Relaxed point defects in WCd3N4 (I-42m)

Each is one defect in a periodic cell, named by the atoms that it adds and removes. Nearby atoms may have rearranged, and its site needn't be the most stable one. Unless it was free, the lattice is the bulk crystal's, which may come from another functional.

One Cd vacancy (Cd23N32W8, charge -2), loosely relaxed in r2SCAN:
63
Lattice="-9.9972 0 0 0 -9.9972 0 -4.9986 -4.9986 9.7714" pbc="T T T"
W -9.997 -9.996 0.009
Cd -2.497 -7.5 0.015
Cd -7.499 -2.499 0.02
N -8.904 -8.907 1.076
N -3.898 -8.934 1.081
N -6.082 -6.08 1.061
N -1.062 -6.1 1.079
N -8.938 -3.895 1.082
N -3.914 -3.913 1.06
N -6.101 -1.059 1.081
N -1.088 -1.09 1.079
Cd -4.99 -7.505 2.432
Cd -7.506 -4.986 2.432
Cd -2.49 -5.005 2.43
Cd -5.007 -2.49 2.431
Cd -7.535 -9.976 2.511
Cd -2.459 -10.011 2.507
Cd -9.98 -7.536 2.506
Cd -10.016 -2.459 2.514
N -8.474 -11.517 3.745
N -11.521 -8.471 3.744
N -3.607 -11.413 3.805
N -6.386 -8.577 3.81
N -8.58 -6.387 3.803
N -3.626 -6.369 3.781
N -11.417 -3.61 3.81
N -6.37 -3.624 3.785
Cd -4.996 -9.997 4.882
W -7.468 -7.464 4.894
W -2.53 -7.465 4.865
Cd -9.995 -4.998 4.884
Cd -4.996 -4.997 4.881
W -7.466 -2.53 4.867
W -2.53 -2.529 4.895
N -11.522 -11.519 6.02
N -6.387 -11.415 5.957
N -3.609 -8.576 5.956
N -8.475 -8.469 6.018
N -11.417 -6.385 5.956
N -6.37 -6.369 5.977
N -8.577 -3.609 5.957
N -3.626 -3.623 5.979
Cd -7.54 -10.013 7.249
Cd -9.979 -12.456 7.251
Cd -4.988 -12.485 7.331
Cd -12.458 -9.977 7.252
Cd -10.016 -7.533 7.253
Cd -5.007 -7.503 7.329
Cd -12.491 -4.989 7.331
Cd -7.505 -5.009 7.33
N -11.058 -13.893 8.68
N -6.082 -13.911 8.7
N -13.891 -11.058 8.686
N -8.907 -11.086 8.686
N -11.088 -8.905 8.684
N -6.1 -8.935 8.679
N -13.91 -6.083 8.708
N -8.933 -6.101 8.686
Cd -12.491 -12.494 9.745
Cd -7.496 -7.501 9.746
W -9.996 -9.995 9.753
W -4.998 -9.996 9.766
W -9.996 -4.998 9.766

One W vacancy (Cd24N32W7, charge -6), relaxed in r2SCAN:
63
Lattice="-9.9972 0 0 0 -9.9972 0 -4.9986 -4.9986 9.7714" pbc="T T T"
W -5.003 -9.995 0.001
Cd -2.426 -7.57 -0.001
W -4.999 -4.997 0.002
W -0.001 -4.994 0.001
Cd -7.555 -7.553 0.057
Cd -2.443 -2.442 0.056
N -3.959 -8.896 1.103
N -8.85 -8.805 1.138
N -6.086 -6.065 1.078
N -1.101 -6.038 1.103
N -8.891 -3.951 1.098
N -3.931 -3.911 1.079
N -6.045 -1.107 1.097
N -1.193 -1.145 1.137
Cd -7.605 -9.999 2.309
Cd -9.993 -2.386 2.309
Cd -2.438 -10.009 2.367
Cd -9.982 -7.558 2.366
Cd -5.066 -7.511 2.439
Cd -2.483 -4.927 2.44
Cd -7.516 -5.04 2.456
Cd -4.954 -2.48 2.456
N -8.528 -11.463 3.784
N -11.435 -8.556 3.793
N -6.427 -8.591 3.839
N -3.618 -6.376 3.759
N -11.399 -3.566 3.839
N -6.358 -3.638 3.805
N -3.593 -11.4 3.865
N -8.592 -6.403 3.865
Cd -9.981 -10.012 4.771
W -2.52 -7.474 4.842
W -12.465 -12.467 4.908
Cd -5.015 -9.988 4.884
W -7.526 -7.528 4.908
Cd -10.004 -4.981 4.884
W -7.46 -2.535 4.871
Cd -4.978 -5.019 4.997
N -6.399 -11.412 5.926
N -3.59 -8.576 5.904
N -11.417 -6.404 5.905
N -8.581 -3.595 5.926
N -11.364 -11.372 5.988
N -8.62 -8.63 5.988
N -6.433 -6.469 5.975
N -3.527 -3.564 5.974
Cd -9.932 -12.503 7.331
Cd -7.489 -10.062 7.33
Cd -12.513 -9.941 7.312
Cd -10.05 -7.48 7.31
Cd -4.956 -12.569 7.413
Cd -4.977 -7.43 7.437
Cd -12.563 -5.018 7.439
Cd -7.427 -5.039 7.411
N -6.231 -13.764 8.535
N -13.839 -6.155 8.64
N -11.038 -13.883 8.677
N -8.911 -11.081 8.716
N -13.889 -11.028 8.676
N -6.11 -8.955 8.677
N -11.062 -8.93 8.672
N -8.965 -6.104 8.675
Cd -12.552 -7.441 9.702

One W vacancy (Cd24N32W7, charge -5, atomic moments summing to 0.7 μB), relaxed in r2SCAN:
63
Lattice="-9.9972 0 0 0 -9.9972 0 -4.9986 -4.9986 9.7714" pbc="T T T"
W -5.006 -9.983 0.014
W -5.01 -4.984 0.006
W -0.014 -4.994 0.014
Cd -7.551 -7.531 0.074
Cd -7.517 -2.481 0.097
Cd -2.463 -2.445 0.081
N -8.82 -8.879 1.077
N -3.947 -8.894 1.11
N -6.081 -6.059 1.088
N -1.103 -6.052 1.11
N -8.911 -3.943 1.114
N -3.933 -3.916 1.09
N -1.108 -1.159 1.059
N -6.054 -1.09 1.113
Cd -2.359 -10.01 2.299
Cd -9.988 -7.638 2.303
Cd -7.591 -9.972 2.374
Cd -5.048 -7.506 2.448
Cd -10.026 -2.395 2.365
Cd -7.531 -5.053 2.459
Cd -2.487 -4.95 2.45
Cd -4.943 -2.468 2.461
N -8.558 -11.438 3.806
N -3.555 -11.376 3.827
N -11.46 -8.536 3.804
N -8.616 -6.44 3.83
N -3.63 -6.367 3.804
N -6.387 -3.61 3.774
N -6.409 -8.58 3.864
N -11.409 -3.583 3.86
Cd -10.006 -9.987 4.794
W -12.472 -12.457 4.901
Cd -4.989 -9.999 4.877
W -7.536 -7.521 4.904
W -2.532 -7.464 4.881
Cd -9.992 -5.005 4.876
W -7.475 -2.521 4.867
Cd -5.02 -4.98 4.964
N -6.4 -11.405 5.918
N -3.6 -8.571 5.948
N -11.421 -6.395 5.946
N -8.586 -3.595 5.921
N -11.376 -11.373 5.992
N -8.621 -8.619 5.992
N -6.465 -6.421 5.965
N -3.576 -3.533 5.957
Cd -9.927 -12.494 7.324
Cd -7.499 -10.066 7.323
Cd -12.508 -9.954 7.33
Cd -10.036 -7.481 7.329
Cd -4.996 -12.54 7.423
Cd -5.11 -7.484 7.374
Cd -7.45 -4.999 7.43
Cd -12.51 -4.885 7.369
N -13.594 -6.398 8.376
N -6.171 -13.817 8.58
N -11.036 -13.868 8.684
N -8.925 -11.067 8.715
N -13.896 -11.02 8.692
N -6.126 -8.96 8.686
N -11.091 -8.899 8.697
N -8.974 -6.095 8.695
Cd -7.424 -12.572 9.735

One interstitial N atom (Cd24N33W8, charge +1), loosely relaxed in r2SCAN:
65
Lattice="-9.9972 0 0 0 -9.9972 0 -4.9986 -4.9986 9.7714" pbc="T T T"
N -8.896 -8.922 1.042
N -3.928 -8.9 1.035
N -6.069 -6.1 1.046
N -1.066 -6.117 1.015
N -8.874 -3.927 1.007
N -3.963 -3.871 1.031
N -6.095 -1.07 1.036
N -1.128 -1.026 1.024
Cd -2.641 -5.187 2.189
Cd -9.808 -2.354 2.18
Cd -7.486 -9.996 2.426
Cd -2.55 -9.995 2.436
Cd -10.016 -7.531 2.382
Cd -4.995 -7.51 2.43
Cd -7.47 -4.981 2.379
Cd -5.006 -2.455 2.434
N -11.63 -3.341 3.342
N -8.484 -6.513 3.655
N -8.653 -11.414 3.78
N -3.645 -11.358 3.807
N -11.438 -8.552 3.778
N -6.363 -8.634 3.789
N -3.58 -6.344 3.785
N -6.45 -3.562 3.778
N -11.184 -3.836 4.418
Cd -10.022 -9.961 4.84
W -7.454 -7.544 4.834
Cd -5.036 -4.975 4.842
Cd -5.001 -10.003 4.913
W -2.506 -7.468 4.861
W -7.537 -2.497 4.857
W -2.565 -12.43 4.958
Cd -9.666 -5.344 5.071
N -6.478 -11.394 5.931
N -8.591 -8.575 5.912
N -3.61 -8.528 5.93
N -6.425 -6.406 5.913
N -11.461 -11.336 5.96
N -11.416 -6.432 5.983
N -8.582 -3.587 5.97
N -3.662 -3.537 5.958
Cd -10.016 -12.481 7.291
Cd -5.066 -12.431 7.307
Cd -7.524 -9.972 7.306
Cd -12.56 -9.928 7.311
Cd -9.982 -7.541 7.338
Cd -5.025 -7.471 7.305
Cd -12.51 -4.978 7.289
Cd -7.459 -5.009 7.333
N -11.093 -13.899 8.645
N -6.072 -13.877 8.646
N -13.919 -11.074 8.656
N -8.922 -11.07 8.661
N -11.112 -8.926 8.653
N -6.098 -8.898 8.667
N -13.924 -6.072 8.656
N -8.923 -6.071 8.651
W -4.999 -14.968 9.723
Cd -12.498 -12.492 9.732
Cd -7.524 -12.524 9.697
W -10.02 -9.997 9.729
W -5.003 -9.991 9.723
Cd -12.467 -7.466 9.691
Cd -7.515 -7.479 9.747
W -10.01 -4.985 9.727

One interstitial N atom (Cd24N33W8, charge +3), loosely relaxed in r2SCAN:
65
Lattice="-9.9972 0 0 0 -9.9972 0 -4.9986 -4.9986 9.7714" pbc="T T T"
N -1.08 -6.114 0.988
N -8.879 -3.916 0.984
N -8.925 -8.909 1.057
N -3.934 -8.892 1.06
N -6.086 -6.068 1.056
N -3.953 -3.861 1.058
N -6.104 -1.066 1.06
N -1.139 -1.041 1.058
Cd -2.762 -5.348 2.115
Cd -9.658 -2.243 2.117
Cd -7.48 -9.95 2.423
Cd -2.507 -9.917 2.417
Cd -10.006 -7.485 2.398
Cd -5.046 -7.517 2.421
Cd -7.51 -4.989 2.399
Cd -5.082 -2.497 2.416
N -10.794 -4.195 3.202
N -8.538 -6.457 3.728
N -8.633 -11.367 3.812
N -3.614 -11.386 3.78
N -6.398 -8.597 3.798
N -11.436 -8.521 3.791
N -3.632 -6.365 3.815
N -6.477 -3.562 3.792
N -11.48 -3.528 3.84
Cd -10.01 -9.917 4.838
Cd -5.084 -4.988 4.843
W -7.542 -12.479 4.87
Cd -5.06 -9.938 4.943
W -7.481 -7.515 4.865
W -2.518 -7.456 4.87
W -2.637 -12.366 4.983
Cd -9.694 -5.304 5.206
N -6.439 -11.401 5.936
N -8.599 -8.56 5.945
N -3.597 -8.559 5.936
N -6.439 -6.398 5.948
N -11.43 -11.373 5.954
N -11.441 -6.376 5.977
N -8.625 -3.556 5.976
N -3.63 -3.571 5.957
Cd -5.086 -12.445 7.341
Cd -7.532 -9.975 7.306
Cd -12.546 -9.913 7.338
Cd -9.991 -7.515 7.345
Cd -5.018 -7.462 7.306
Cd -7.482 -5.001 7.344
Cd -10.011 -12.479 7.36
Cd -12.513 -4.987 7.358
N -13.913 -11.08 8.64
N -11.103 -13.891 8.681
N -6.082 -13.888 8.652
N -8.915 -11.058 8.689
N -11.103 -8.913 8.651
N -6.091 -8.903 8.65
N -13.936 -6.078 8.689
N -8.929 -6.066 8.673
W -10.013 -14.981 9.748
W -5.013 -14.971 9.744
Cd -7.536 -12.548 9.678
W -10.021 -9.982 9.742
W -5.002 -9.993 9.695
Cd -12.445 -7.458 9.675
Cd -7.508 -7.487 9.739
Cd -12.508 -12.483 9.76

One interstitial N atom (Cd24N33W8, charge -1), loosely relaxed in r2SCAN:
65
Lattice="-9.9972 0 0 0 -9.9972 0 -4.9986 -4.9986 9.7714" pbc="T T T"
W -4.975 -4.977 0.012
N -9.181 -9.195 0.82
N -1.234 -1.241 1.01
N -3.946 -8.935 1.064
N -1.105 -6.116 1.081
N -8.929 -3.947 1.061
N -3.895 -3.889 1.084
N -6.123 -1.101 1.082
N -5.995 -5.995 1.183
N -8.438 -8.402 1.592
Cd -2.458 -10.018 2.377
Cd -2.499 -4.983 2.433
Cd -10.013 -2.467 2.377
Cd -4.99 -2.497 2.435
Cd -4.966 -7.513 2.452
Cd -7.509 -4.965 2.454
Cd -7.304 -10.002 2.611
Cd -10.02 -7.286 2.636
N -8.582 -11.415 3.765
N -3.569 -11.408 3.786
N -11.418 -8.585 3.768
N -3.579 -6.393 3.814
N -11.406 -3.569 3.79
N -6.394 -3.578 3.823
N -6.29 -8.51 3.939
N -8.506 -6.286 3.941
Cd -9.99 -9.991 4.836
W -7.499 -12.485 4.869
Cd -4.941 -10.032 4.915
W -7.473 -7.474 4.945
W -2.491 -7.497 4.867
Cd -5.004 -5.008 4.921
Cd -10.031 -4.938 4.919
W -12.488 -2.492 4.872
N -11.397 -11.398 5.946
N -6.405 -11.41 5.941
N -3.525 -8.615 5.947
N -11.406 -6.408 5.937
N -3.57 -3.575 5.949
N -8.589 -8.591 5.976
N -6.4 -6.406 6.037
N -8.614 -3.525 5.951
Cd -10.019 -12.482 7.344
Cd -5.018 -12.545 7.34
Cd -7.539 -10.059 7.303
Cd -12.49 -10.023 7.339
Cd -5.022 -7.637 7.267
Cd -10.055 -7.54 7.301
Cd -12.534 -5.018 7.345
Cd -7.635 -5.032 7.264
N -6.227 -13.946 8.537
N -13.935 -6.227 8.534
N -11.133 -13.898 8.689
N -13.91 -11.129 8.682
N -8.916 -11.103 8.722
N -6.101 -9.01 8.663
N -11.1 -8.925 8.71
N -9.018 -6.097 8.664
W -5.178 -5.184 9.568
Cd -7.471 -12.552 9.748
Cd -7.567 -7.565 9.656
Cd -12.543 -7.477 9.737
Cd -12.343 -12.333 9.762
W -5.005 -10.049 9.763
W -10.052 -5.003 9.764

One interstitial N atom (Cd24N33W8, charge -3), loosely relaxed in r2SCAN:
65
Lattice="-9.9972 0 0 0 -9.9972 0 -4.9986 -4.9986 9.7714" pbc="T T T"
Cd -2.512 -2.502 0.279
N -4.108 -4.09 0.861
N -3.896 -8.935 1.048
N -8.823 -8.831 1.07
N -6.179 -6.182 1.056
N -1.112 -6.08 1.062
N -8.947 -3.901 1.062
N -6.061 -1.106 1.065
N -0.942 -0.906 1.068
Cd -7.499 -10.036 2.419
Cd -10.032 -7.511 2.415
Cd -4.959 -7.48 2.394
Cd -7.464 -4.947 2.394
Cd -2.583 -10.13 2.51
Cd -2.431 -4.883 2.474
Cd -10.157 -2.595 2.515
Cd -4.831 -2.407 2.494
N -2.596 -2.687 2.622
N -6.428 -8.549 3.739
N -8.526 -6.447 3.721
N -6.359 -3.537 3.748
N -8.592 -11.435 3.78
N -11.422 -8.588 3.796
N -3.543 -6.376 3.751
N -3.696 -11.105 4.187
N -11.07 -3.691 4.283
W -2.495 -2.519 4.741
Cd -5 -5.003 4.828
Cd -10.013 -10.026 4.872
W -7.485 -7.5 4.857
W -2.494 -7.48 4.864
W -7.47 -2.494 4.856
Cd -5.149 -9.833 5.03
Cd -9.803 -5.193 5.02
N -11.409 -11.39 5.92
N -8.58 -8.582 5.931
N -6.403 -6.41 5.942
N -3.6 -3.607 5.871
N -6.486 -11.371 5.982
N -3.628 -8.442 5.984
N -11.373 -6.494 5.992
N -8.43 -3.628 5.98
Cd -10.031 -12.575 7.141
Cd -4.975 -12.482 7.196
Cd -12.565 -10.027 7.166
Cd -12.483 -4.989 7.205
Cd -7.561 -9.982 7.389
Cd -9.98 -7.568 7.394
Cd -5.031 -7.441 7.409
Cd -7.435 -5.031 7.405
N -11.05 -13.969 8.628
N -8.976 -11.206 8.573
N -13.985 -11.039 8.629
N -11.22 -8.96 8.59
N -6.031 -13.831 8.651
N -6.154 -8.859 8.73
N -8.86 -6.143 8.724
N -13.838 -6.045 8.667
Cd -12.505 -12.496 9.642
W -10.136 -10.13 9.626
W -14.905 -14.902 9.731
Cd -7.517 -12.487 9.717
W -9.978 -5.026 9.746
W -5.037 -9.978 9.753
Cd -12.488 -7.512 9.75

One interstitial N atom (Cd24N33W8, charge +2, atomic moments summing to 0.7 μB), loosely relaxed in r2SCAN:
65
Lattice="-9.9972 0 0 0 -9.9972 0 -4.9986 -4.9986 9.7714" pbc="T T T"
N -8.91 -8.925 1.044
N -6.066 -6.086 1.048
N -1.068 -6.12 1.006
N -8.868 -3.928 1
N -3.964 -3.857 1.039
N -6.099 -1.069 1.05
N -1.139 -1.031 1.035
N -3.929 -8.899 1.053
Cd -2.695 -5.256 2.138
Cd -9.733 -2.304 2.13
Cd -7.493 -9.981 2.424
Cd -2.516 -9.943 2.424
Cd -10.01 -7.515 2.382
Cd -5.013 -7.504 2.429
Cd -7.479 -4.984 2.382
Cd -5.056 -2.481 2.424
N -11.57 -3.414 3.232
N -8.494 -6.501 3.669
N -8.656 -11.403 3.797
N -3.603 -11.395 3.791
N -6.37 -8.63 3.787
N -11.434 -8.535 3.791
N -3.594 -6.341 3.8
N -6.464 -3.564 3.792
N -11.17 -3.843 4.294
Cd -10.019 -9.945 4.845
W -7.458 -7.541 4.837
Cd -5.055 -4.98 4.848
Cd -5.02 -9.985 4.911
W -2.511 -7.458 4.867
W -7.545 -2.493 4.865
W -2.57 -12.428 4.956
Cd -9.645 -5.367 5.139
N -6.458 -11.394 5.92
N -8.592 -8.57 5.919
N -3.609 -8.548 5.917
N -6.429 -6.41 5.92
N -11.476 -11.366 5.964
N -11.427 -6.405 5.985
N -8.605 -3.58 5.973
N -3.635 -3.521 5.963
Cd -10.008 -12.483 7.33
Cd -5.079 -12.426 7.331
Cd -7.517 -9.972 7.302
Cd -12.564 -9.918 7.33
Cd -9.982 -7.538 7.343
Cd -5.022 -7.478 7.301
Cd -12.508 -4.983 7.33
Cd -7.46 -5.015 7.339
N -6.075 -13.884 8.644
N -11.107 -8.924 8.648
N -11.094 -13.895 8.666
N -13.914 -11.079 8.655
N -8.914 -11.06 8.668
N -6.091 -8.903 8.665
N -13.932 -6.077 8.664
N -8.93 -6.066 8.658
W -5.007 -14.971 9.726
Cd -7.526 -12.534 9.689
W -10.018 -9.989 9.731
W -5 -9.993 9.719
Cd -12.458 -7.467 9.682
Cd -7.512 -7.482 9.736
W -10.01 -4.985 9.742
Cd -12.501 -12.488 9.752

One interstitial N atom (Cd24N33W8, charge -2, atomic moments summing to 0.8 μB), loosely relaxed in r2SCAN:
65
Lattice="-9.9972 0 0 0 -9.9972 0 -4.9986 -4.9986 9.7714" pbc="T T T"
Cd -2.491 -2.498 0.242
N -4.069 -4.04 0.891
N -3.903 -8.927 1.049
N -8.838 -8.847 1.068
N -6.156 -6.157 1.061
N -1.109 -6.071 1.058
N -8.935 -3.905 1.058
N -6.064 -1.107 1.054
N -0.965 -0.946 1.067
Cd -7.49 -10.032 2.416
Cd -10.025 -7.502 2.411
Cd -4.967 -7.485 2.407
Cd -7.473 -4.959 2.406
Cd -2.561 -10.086 2.491
Cd -2.459 -4.919 2.466
Cd -10.096 -2.565 2.497
Cd -4.877 -2.445 2.472
N -2.573 -2.678 2.72
N -6.43 -8.554 3.748
N -8.536 -6.445 3.733
N -8.585 -11.425 3.788
N -11.421 -8.58 3.792
N -3.556 -6.383 3.771
N -6.376 -3.549 3.768
N -3.739 -11.15 4.078
N -11.113 -3.73 4.16
W -2.497 -2.512 4.747
Cd -5.001 -4.999 4.847
Cd -9.995 -9.999 4.858
W -7.487 -7.499 4.861
W -2.496 -7.485 4.871
W -7.481 -2.497 4.868
Cd -5.144 -9.856 5.015
Cd -9.826 -5.183 5.02
N -11.416 -11.392 5.871
N -8.579 -8.578 5.941
N -6.406 -6.407 5.945
N -3.588 -3.591 5.878
N -6.481 -11.384 5.992
N -3.621 -8.48 5.977
N -11.384 -6.488 6
N -8.473 -3.621 5.98
Cd -10.037 -12.549 7.168
Cd -4.979 -12.486 7.22
Cd -12.556 -10.033 7.187
Cd -12.489 -4.987 7.225
Cd -7.55 -9.976 7.383
Cd -9.975 -7.555 7.392
Cd -5.025 -7.449 7.387
Cd -7.445 -5.024 7.39
N -11.053 -13.955 8.629
N -8.972 -11.183 8.592
N -13.961 -11.054 8.638
N -11.196 -8.968 8.597
N -6.039 -13.845 8.66
N -6.133 -8.865 8.723
N -8.862 -6.132 8.724
N -13.851 -6.048 8.668
W -14.919 -14.919 9.736
Cd -12.494 -12.498 9.674
Cd -7.515 -12.488 9.725
W -10.108 -10.102 9.651
W -5.022 -9.983 9.749
Cd -12.488 -7.513 9.743
W -9.981 -5.018 9.743

One interstitial W atom (Cd24N32W9, charge +6), loosely relaxed in r2SCAN:
65
Lattice="-9.9972 0 0 0 -9.9972 0 -4.9986 -4.9986 9.7714" pbc="T T T"
Cd -7.493 -7.507 0.071
W -4.875 -4.903 0.063
W -0.098 -0.125 0.065
N -3.937 -8.878 1.017
N -1.028 -6.149 1.002
N -8.845 -3.969 1.002
N -6.116 -1.061 1.017
N -9.018 -9.039 1.084
N -5.96 -5.979 1.082
N -3.637 -3.683 1.189
N -1.318 -1.365 1.188
W -2.456 -2.545 2.133
Cd -7.465 -9.927 2.422
Cd -9.911 -7.497 2.427
Cd -5.073 -7.531 2.422
Cd -2.454 -5.508 2.439
Cd -7.5 -5.086 2.426
Cd -9.495 -2.546 2.44
Cd -2.552 -9.573 2.478
Cd -5.424 -2.452 2.474
N -3.399 -11.598 3.482
N -11.513 -3.485 3.478
N -6.407 -8.59 3.83
N -8.581 -6.415 3.82
N -8.502 -11.332 3.866
N -11.333 -8.524 3.865
N -3.666 -6.495 3.867
N -6.473 -3.665 3.865
W -7.493 -12.503 4.934
Cd -9.958 -9.971 4.894
W -12.493 -7.506 4.934
W -7.496 -7.501 4.905
Cd -5.025 -5.037 4.894
Cd -9.903 -5.095 5.024
W -12.457 -2.539 4.955
Cd -5.12 -9.878 5.105
N -11.413 -11.435 5.943
N -3.561 -3.583 5.944
N -6.322 -11.503 5.997
N -3.495 -8.677 5.996
N -8.568 -8.579 6.001
N -6.418 -6.429 6
N -11.485 -6.321 5.979
N -8.678 -3.514 5.978
Cd -10.075 -7.498 7.239
Cd -7.497 -4.92 7.237
Cd -7.511 -10.088 7.251
Cd -4.908 -7.485 7.25
Cd -4.973 -12.559 7.427
Cd -9.998 -12.463 7.439
Cd -12.434 -10.023 7.426
Cd -12.531 -4.999 7.44
N -6.003 -8.993 8.562
N -8.973 -6.022 8.572
N -6.097 -14.03 8.742
N -11.132 -13.86 8.724
N -13.84 -11.153 8.708
N -10.965 -8.899 8.742
N -8.869 -11.005 8.763
N -13.989 -6.127 8.764
Cd -7.488 -7.505 8.939
Cd -7.477 -12.525 9.691
W -14.954 -10.038 9.716
Cd -12.468 -7.517 9.692
W -10.014 -4.981 9.727

One interstitial W atom (Cd24N32W9, charge +5, atomic moments summing to 0.9 μB), loosely relaxed in r2SCAN:
65
Lattice="-9.9972 0 0 0 -9.9972 0 -4.9986 -4.9986 9.7714" pbc="T T T"
Cd -7.488 -7.511 0.06
W -4.873 -4.9 0.065
W -0.1 -0.127 0.067
N -3.946 -8.87 1.013
N -1.022 -6.158 1.005
N -8.837 -3.976 1.005
N -6.126 -1.052 1.013
N -9.014 -9.038 1.079
N -5.96 -5.984 1.075
N -3.641 -3.684 1.195
N -1.316 -1.359 1.197
W -2.47 -2.531 2.154
Cd -7.476 -9.932 2.429
Cd -9.91 -7.506 2.431
Cd -5.065 -7.52 2.428
Cd -7.489 -5.087 2.429
Cd -2.581 -9.599 2.489
Cd -2.406 -5.45 2.471
Cd -9.547 -2.594 2.471
Cd -5.398 -2.42 2.488
N -3.454 -11.544 3.515
N -11.49 -3.508 3.527
N -6.399 -8.597 3.829
N -8.583 -6.413 3.822
N -8.508 -11.346 3.855
N -11.335 -8.529 3.854
N -3.652 -6.489 3.855
N -6.467 -3.662 3.854
W -7.49 -12.506 4.926
Cd -9.967 -9.985 4.895
W -12.488 -7.507 4.926
W -7.493 -7.504 4.898
Cd -5.012 -5.03 4.895
W -12.477 -12.518 4.975
Cd -5.061 -9.936 5.031
Cd -9.949 -5.048 4.972
N -6.323 -11.498 5.985
N -11.401 -11.421 5.96
N -3.499 -8.674 5.985
N -8.567 -8.583 5.989
N -6.415 -6.431 5.99
N -11.473 -6.334 5.975
N -3.577 -3.597 5.962
N -8.663 -3.524 5.974
Cd -7.496 -10.08 7.241
Cd -10.062 -7.498 7.235
Cd -4.916 -7.5 7.241
Cd -7.498 -4.933 7.235
Cd -4.976 -12.56 7.418
Cd -9.998 -12.461 7.418
Cd -12.433 -10.021 7.418
Cd -12.533 -4.999 7.419
N -6.001 -8.994 8.567
N -8.97 -6.026 8.577
N -6.103 -14.03 8.748
N -11.129 -13.864 8.71
N -13.84 -11.153 8.707
N -10.964 -8.893 8.747
N -8.865 -10.997 8.758
N -13.998 -6.131 8.759
Cd -7.485 -7.51 8.987
Cd -7.483 -12.517 9.704
W -14.951 -10.042 9.72
Cd -12.475 -7.513 9.703
W -10.017 -4.979 9.724

N in place of one Cd atom (Cd23N33W8, charge +1), loosely relaxed in r2SCAN:
64
Lattice="-9.9972 0 0 0 -9.9972 0 -4.9986 -4.9986 9.7714" pbc="T T T"
W -10.002 -5.044 0.011
W -4.996 -5.002 0.01
Cd -7.522 -2.448 0.041
N -1.072 -1.125 1.001
N -6.099 -1.001 1.03
N -8.909 -8.936 1.074
N -3.859 -8.924 1.081
N -1.074 -6.157 1.1
N -6.068 -6.093 1.09
N -8.901 -3.961 1.06
N -3.909 -3.922 1.09
Cd -5.133 -2.518 2.343
Cd -2.479 -10.091 2.361
Cd -9.846 -7.477 2.403
Cd -4.981 -7.525 2.429
Cd -2.494 -5.034 2.384
Cd -9.947 -2.458 2.396
Cd -7.513 -9.956 2.511
Cd -7.487 -5.011 2.475
N -8.425 -11.561 3.676
N -3.658 -11.47 3.714
N -11.427 -3.558 3.709
N -6.372 -8.551 3.81
N -3.418 -6.553 3.782
N -8.65 -6.396 3.845
N -6.314 -3.676 3.83
N -11.461 -9.161 4.21
W -2.488 -2.445 4.724
W -7.459 -2.554 4.843
Cd -5.048 -9.999 4.876
W -7.435 -7.429 4.898
Cd -10.051 -4.992 4.884
Cd -4.84 -4.981 4.883
W -12.484 -7.59 4.987
N -11.087 -9.769 5.351
N -11.314 -11.058 5.598
N -6.387 -11.435 5.933
N -6.315 -6.287 5.911
N -8.66 -3.572 5.914
N -3.675 -8.535 6.044
N -11.424 -6.479 5.997
N -3.403 -3.473 5.976
N -8.372 -8.423 6.074
Cd -9.96 -12.362 7.23
Cd -4.996 -12.519 7.281
Cd -7.498 -10.034 7.258
Cd -9.951 -7.587 7.315
Cd -7.534 -4.977 7.269
Cd -5.127 -7.438 7.385
Cd -12.433 -4.97 7.362
Cd -12.634 -9.821 7.54
N -6.076 -13.921 8.65
N -10.999 -13.815 8.623
N -13.915 -11.144 8.698
N -8.907 -11.057 8.679
N -6.085 -8.966 8.712
N -11.079 -8.875 8.746
N -13.886 -6.06 8.653
N -8.915 -6.07 8.675
W -9.972 -14.954 9.732
Cd -7.494 -12.508 9.717
Cd -7.527 -7.525 9.723
W -4.993 -4.999 9.732
Cd -12.456 -12.525 9.768

N in place of one Cd atom (Cd23N33W8, charge +3), loosely relaxed in r2SCAN:
64
Lattice="-9.9972 0 0 0 -9.9972 0 -4.9986 -4.9986 9.7714" pbc="T T T"
W -4.982 -5.029 0.041
Cd -2.46 -2.53 0.01
W -4.985 -0.016 0.01
Cd -7.442 -7.547 0.092
W -9.912 -5.146 0.196
N -8.848 -9.05 0.879
N -8.854 -3.928 1.042
N -3.932 -8.925 1.144
N -6.062 -6.098 1.144
N -3.895 -3.923 1.094
N -6.085 -1.108 1.052
N -1.06 -1.098 1.062
N -10.685 -6.39 1.721
Cd -7.57 -10.037 2.358
Cd -2.423 -9.987 2.366
Cd -7.511 -5.03 2.448
Cd -9.985 -2.492 2.391
Cd -5.008 -2.484 2.444
Cd -4.997 -7.515 2.505
Cd -2.589 -4.928 2.513
N -10.224 -7.006 2.829
N -9.034 -6.66 3.406
N -11.026 -7.956 3.459
N -8.572 -11.448 3.767
N -3.547 -11.333 3.761
N -6.552 -8.594 3.787
N -6.435 -3.623 3.789
N -11.417 -3.534 3.767
N -3.612 -6.347 3.889
Cd -5.016 -9.982 4.815
W -7.718 -7.561 4.756
W -12.407 -7.388 4.81
W -2.494 -12.435 4.856
Cd -9.941 -10.058 4.859
W -7.49 -2.503 4.866
Cd -5.054 -4.959 4.963
Cd -10.114 -4.804 5.048
N -3.444 -8.604 5.796
N -6.642 -6.438 5.767
N -11.388 -11.351 5.937
N -6.401 -11.385 5.917
N -3.567 -3.527 5.935
N -8.622 -8.623 5.956
N -11.422 -6.358 5.975
N -8.569 -3.57 5.977
Cd -5.082 -7.627 7.227
Cd -4.983 -12.433 7.32
Cd -12.487 -9.983 7.341
Cd -7.498 -5.014 7.334
Cd -10.002 -12.453 7.361
Cd -7.48 -10.059 7.361
Cd -10.003 -7.49 7.389
Cd -12.562 -4.947 7.389
N -14.001 -6.219 8.533
N -6.072 -13.865 8.637
N -11.046 -13.929 8.679
N -11.059 -8.956 8.713
N -8.879 -6.101 8.718
N -13.868 -11.089 8.797
N -8.855 -11.116 8.772
N -6.081 -9.148 8.896
Cd -12.489 -7.46 9.681
W -4.997 -5.045 9.677
Cd -7.523 -12.626 9.752
